Relaxed crystal structures

Na4Ti5O12 (P-3), relaxed in r2SCAN+rVV10:
{"group": "P-3", "cell": {"a": 5.301, "c": 9.505}, "sites": [["Na", "2c", 0, 0, 0.311], ["Na", "2d", "1/3", "2/3", 0.1012], ["Ti", "1a", 0, 0, 0], ["Ti", "2d", "1/3", "2/3", 0.4715], ["Ti", "2d", "1/3", "2/3", 0.7828], ["O", "6g", 0.0159, 0.4274, 0.6224], ["O", "6g", 0.0955, 0.7635, 0.8787]]}

Ba4Ti3O10 (Cmce), relaxed in r2SCAN+rVV10:
{"group": "Cmce", "cell": {"a": 5.78, "b": 13.362, "c": 12.983}, "sites": [["Ba", "8f", 0, 0.2381, 0.1018], ["Ba", "8f", 0.5, 0.0327, 0.1417], ["Ti", "4a", 0, 0, 0], ["Ti", "8f", 0, 0.8645, 0.1542], ["O", "8e", 0.25, 0.3779, 0.25], ["O", "8f", 0, 0.037, 0.1457], ["O", "16g", 0.2758, 0.3954, 0.0379], ["O", "8f", 0, 0.7316, 0.1417]]}
